Relaxed structures: Pm-3m HoMg(111) on Fm-3m Cu(111)

3 cells of HoMg(111) on 13 of Cu(111), with [1-21] along [3-41]; the film is strained by −1.3% and −1.3% in the plane and +0.5% along its normal. The learned potential PET-MAD placed the film on the substrate, for up to three pairs of terminations. DFT then relaxed up to 6 Å on each side of the interface, with the rest of the substrate held and the rest of the film rigid, and the same atoms of each slab alone.

The interface (78 Cu, 18 Ho and 18 Mg atoms), relaxed in r2SCAN+rVV10:
114
Lattice="-2.5239 8.7432 0 -6.3098 -6.5574 0 0 0 38.4" pbc="T T F"
Cu -6.309 -3.648 7.278
Cu -3.785 -3.648 7.278
Cu -7.571 -1.462 7.278
Cu -5.047 -1.462 7.278
Cu -2.523 -1.462 7.278
Cu -6.309 0.724 7.278
Cu -3.785 0.724 7.278
Cu -1.261 0.724 7.278
Cu -7.571 2.909 7.278
Cu -5.047 2.909 7.278
Cu -2.523 2.909 7.278
Cu -3.785 5.095 7.278
Cu -2.523 7.281 7.278
Cu -6.31 -5.106 9.305
Cu -5.048 -2.92 9.305
Cu -6.31 -0.734 9.305
Cu -3.786 -0.734 9.305
Cu -1.262 -0.734 9.305
Cu -7.572 1.452 9.305
Cu -5.048 1.452 9.305
Cu -2.524 1.452 9.305
Cu -6.31 3.638 9.305
Cu -3.786 3.638 9.305
Cu -1.262 3.638 9.305
Cu -5.048 5.823 9.305
Cu -2.524 5.823 9.305
Cu -5.043 -4.369 11.338
Cu -6.305 -2.184 11.338
Cu -3.781 -2.184 11.338
Cu -7.567 0.002 11.338
Cu -5.043 0.002 11.338
Cu -2.519 0.002 11.338
Cu -8.829 2.188 11.338
Cu -6.305 2.188 11.338
Cu -3.781 2.188 11.338
Cu -1.257 2.188 11.338
Cu -5.043 4.374 11.338
Cu -2.519 4.374 11.338
Cu -3.781 6.559 11.338
Cu -6.299 -3.642 13.388
Cu -3.783 -3.63 13.375
Cu -7.567 -1.457 13.382
Cu -5.049 -1.442 13.389
Cu -2.533 -1.446 13.386
Cu -6.302 0.746 13.382
Cu -3.78 0.743 13.403
Cu -1.265 0.741 13.402
Cu -7.576 2.923 13.394
Cu -5.044 2.935 13.383
Cu -2.522 2.918 13.405
Cu -3.783 5.106 13.387
Cu -2.532 7.299 13.382
Cu -5.033 -2.879 15.427
Cu -6.34 -0.688 15.42
Cu -1.316 -0.725 15.425
Cu -7.576 1.448 15.419
Cu -5.048 1.536 15.419
Cu -1.22 3.632 15.427
Cu -6.334 3.679 15.422
Cu -5.051 5.833 15.42
Cu -2.505 5.861 15.404
Cu -6.318 -5.1 15.459
Cu -3.812 -0.694 15.455
Cu -2.533 1.477 15.499
Cu -3.77 3.677 15.455
Cu -5.136 0.178 17.392
Cu -2.337 4.431 17.392
Cu -2.58 8.623 17.387
Cu -5.054 -4.258 17.508
Cu -3.694 -2.177 17.495
Cu -6.206 -2.053 17.466
Cu -6.415 2.257 17.465
Cu -5.088 4.362 17.487
Cu -3.732 6.478 17.459
Cu -2.547 0.028 17.612
Cu -1.23 2.186 17.611
Cu -3.761 2.263 17.608
Cu -7.557 0.041 18.352
Mg -5.775 -5.659 19.511
Mg -4.543 -0.883 19.504
Mg -3.545 4.392 19.507
Ho -6.879 -2.802 20.058
Ho -1.52 -1.36 20.062
Ho -5.471 2.018 20.063
Mg -3.777 -3.636 21.084
Mg -2.506 1.47 21.183
Mg -7.557 0.008 21.344
Ho -5.863 -5.778 22.546
Ho -4.573 -0.75 22.543
Ho -3.391 4.368 22.544
Mg -6.737 -2.879 23.474
Mg -1.632 -1.444 23.482
Mg -5.465 2.162 23.48
Ho -3.766 -3.637 24.607
Ho -7.552 0.006 24.607
Ho -2.504 1.463 24.607
Mg -5.87 -5.823 25.699
Mg -4.608 -0.723 25.699
Mg -3.346 4.378 25.699
Ho -6.709 -2.906 26.784
Ho -1.661 -1.449 26.784
Ho -5.447 2.194 26.784
Mg -3.764 -3.639 27.911
Mg -7.55 0.004 27.911
Mg -2.502 1.461 27.911
Ho -5.863 -5.825 29.052
Ho -4.601 -0.725 29.052
Ho -3.339 4.375 29.052
Mg -6.706 -2.913 30.062
Mg -1.658 -1.456 30.062
Mg -5.444 2.187 30.062
Ho -3.76 -3.638 31.121
Ho -7.546 0.005 31.121
Ho -2.498 1.462 31.121

The strained slab of Pm-3m HoMg(111) alone (18 Ho and 18 Mg atoms), relaxed in r2SCAN+rVV10:
36
Lattice="-2.5239 8.7432 0 -6.3098 -6.5574 0 0 0 25.6" pbc="T T F"
Mg -5.866 -5.828 6.924
Mg -4.608 -0.723 6.924
Mg -3.338 4.377 6.924
Ho -6.708 -2.913 8.065
Ho -1.666 -1.452 8.064
Ho -5.447 2.194 8.065
Mg -3.759 -3.64 8.786
Mg -7.545 0.003 8.774
Mg -2.497 1.46 8.783
Ho -5.862 -5.828 10.016
Ho -4.602 -0.724 10.016
Ho -3.335 4.376 10.016
Mg -6.709 -2.91 11.194
Mg -1.663 -1.452 11.193
Mg -5.447 2.193 11.193
Ho -3.764 -3.637 12.192
Ho -7.55 0.006 12.192
Ho -2.503 1.463 12.192
Mg -5.868 -5.823 13.284
Mg -4.606 -0.722 13.284
Mg -3.344 4.378 13.284
Ho -6.707 -2.906 14.369
Ho -1.659 -1.449 14.369
Ho -5.445 2.194 14.369
Mg -3.762 -3.639 15.496
Mg -7.548 0.004 15.496
Mg -2.5 1.461 15.496
Ho -5.862 -5.825 16.636
Ho -4.6 -0.725 16.636
Ho -3.338 4.376 16.636
Mg -6.704 -2.913 17.646
Mg -1.656 -1.456 17.646
Mg -5.442 2.187 17.646
Ho -3.758 -3.638 18.706
Ho -7.544 0.005 18.706
Ho -2.496 1.462 18.706

The interface (78 Cu, 18 Ho and 18 Mg atoms), relaxed in r2SCAN+rVV10:
114
Lattice="-2.5239 8.7432 0 -6.3098 -6.5574 0 0 0 38.4" pbc="T T F"
Cu -6.309 -3.648 7.308
Cu -3.785 -3.648 7.308
Cu -7.571 -1.462 7.308
Cu -5.047 -1.462 7.308
Cu -2.523 -1.462 7.308
Cu -6.309 0.724 7.308
Cu -3.785 0.724 7.308
Cu -1.261 0.724 7.308
Cu -7.571 2.909 7.308
Cu -5.047 2.909 7.308
Cu -2.523 2.909 7.308
Cu -3.785 5.095 7.308
Cu -2.523 7.281 7.308
Cu -6.31 -5.106 9.335
Cu -5.048 -2.92 9.335
Cu -6.31 -0.734 9.335
Cu -3.786 -0.734 9.335
Cu -1.262 -0.734 9.335
Cu -7.572 1.452 9.335
Cu -5.048 1.452 9.335
Cu -2.524 1.452 9.335
Cu -6.31 3.638 9.335
Cu -3.786 3.638 9.335
Cu -1.262 3.638 9.335
Cu -5.048 5.823 9.335
Cu -2.524 5.823 9.335
Cu -5.043 -4.369 11.368
Cu -6.305 -2.184 11.368
Cu -3.781 -2.184 11.368
Cu -7.567 0.002 11.368
Cu -5.043 0.002 11.368
Cu -2.519 0.002 11.368
Cu -8.829 2.188 11.368
Cu -6.305 2.188 11.368
Cu -3.781 2.188 11.368
Cu -1.257 2.188 11.368
Cu -5.043 4.374 11.368
Cu -2.519 4.374 11.368
Cu -3.781 6.559 11.368
Cu -6.287 -3.65 13.396
Cu -3.765 -3.645 13.442
Cu -2.546 -1.467 13.446
Cu -7.575 -1.439 13.418
Cu -5.057 -1.433 13.414
Cu -6.31 0.735 13.448
Cu -3.792 0.73 13.424
Cu -1.283 0.723 13.401
Cu -7.567 2.916 13.422
Cu -5.062 2.908 13.418
Cu -2.527 2.945 13.392
Cu -3.792 5.133 13.445
Cu -2.507 7.292 13.414
Cu -6.383 -5.144 15.417
Cu -5.019 -2.829 15.412
Cu -1.232 -0.773 15.414
Cu -2.548 1.572 15.403
Cu -1.179 3.628 15.392
Cu -3.871 3.657 15.418
Cu -6.342 -0.704 15.519
Cu -3.8 -0.711 15.512
Cu -7.561 1.486 15.518
Cu -5.046 1.451 15.502
Cu -6.314 3.653 15.502
Cu -2.533 5.865 15.501
Cu -5.059 5.842 15.625
Cu -5.199 -4.266 17.249
Cu -2.367 0.143 17.238
Cu -2.5 4.225 17.218
Cu -6.274 -6.483 17.595
Cu -6.373 -2.162 17.592
Cu -5.093 -0.018 17.606
Cu -7.579 0.087 17.643
Cu -6.238 2.185 17.592
Cu -3.741 2.162 17.606
Cu -3.823 -2.229 17.749
Cu -4.969 4.392 17.789
Cu -3.823 6.644 17.769
Cu -1.247 2.193 18.426
Ho -3.228 -0.067 19.575
Ho -7.186 3.744 19.581
Ho -2.23 4.962 19.578
Mg -5.507 -2.135 20.113
Mg -4.286 2.811 20.147
Mg -2.856 7.957 20.119
Ho -6.322 0.674 21.348
Ho -1.262 2.147 21.402
Ho -5.063 5.8 21.363
Mg -3.397 -0.037 22.63
Mg -7.137 3.569 22.634
Mg -2.095 5.077 22.631
Ho -5.468 -2.239 23.421
Ho -4.204 2.884 23.429
Ho -2.971 7.971 23.425
Mg -6.33 0.688 24.64
Mg -1.282 2.146 24.64
Mg -5.068 5.789 24.64
Ho -3.386 -0.04 25.732
Ho -7.172 3.603 25.732
Ho -2.124 5.06 25.732
Mg -5.488 -2.23 26.775
Mg -4.226 2.87 26.775
Mg -2.964 7.97 26.775
Ho -6.325 0.688 27.951
Ho -1.277 2.146 27.951
Ho -5.063 5.789 27.951
Mg -3.377 -0.042 29.167
Mg -7.163 3.601 29.167
Mg -2.116 5.058 29.167
Ho -5.482 -2.227 29.979
Ho -4.22 2.873 29.979
Ho -2.958 7.973 29.979
Mg -6.324 0.686 31.03
Mg -1.276 2.144 31.03
Mg -5.062 5.787 31.03

The strained slab of Pm-3m HoMg(111) alone (18 Ho and 18 Mg atoms), relaxed in r2SCAN+rVV10:
36
Lattice="-2.5239 8.7432 0 -6.3098 -6.5574 0 0 0 25.6" pbc="T T F"
Ho -3.365 -0.054 7.013
Ho -7.155 3.588 7.013
Ho -2.101 5.043 7.013
Mg -5.453 -2.243 8.027
Mg -4.193 2.856 8.026
Mg -2.931 7.955 8.025
Ho -5.051 5.775 9.049
Ho -6.315 0.674 9.051
Ho -1.265 2.132 9.052
Mg -3.363 -0.055 10.183
Mg -7.148 3.588 10.184
Mg -2.1 5.045 10.184
Ho -5.465 -2.24 11.26
Ho -4.203 2.86 11.26
Ho -2.941 7.96 11.259
Mg -6.322 0.679 12.324
Mg -1.274 2.136 12.324
Mg -5.06 5.779 12.324
Ho -3.377 -0.05 13.416
Ho -7.163 3.593 13.416
Ho -2.115 5.05 13.416
Mg -5.479 -2.24 14.458
Mg -4.217 2.86 14.458
Mg -2.955 7.96 14.458
Ho -6.317 0.679 15.635
Ho -1.269 2.136 15.635
Ho -5.055 5.779 15.635
Mg -3.369 -0.052 16.85
Mg -7.155 3.591 16.85
Mg -2.107 5.048 16.85
Ho -5.473 -2.237 17.663
Ho -4.211 2.863 17.663
Ho -2.949 7.963 17.663
Mg -6.316 0.677 18.714
Mg -1.268 2.134 18.714
Mg -5.054 5.777 18.714
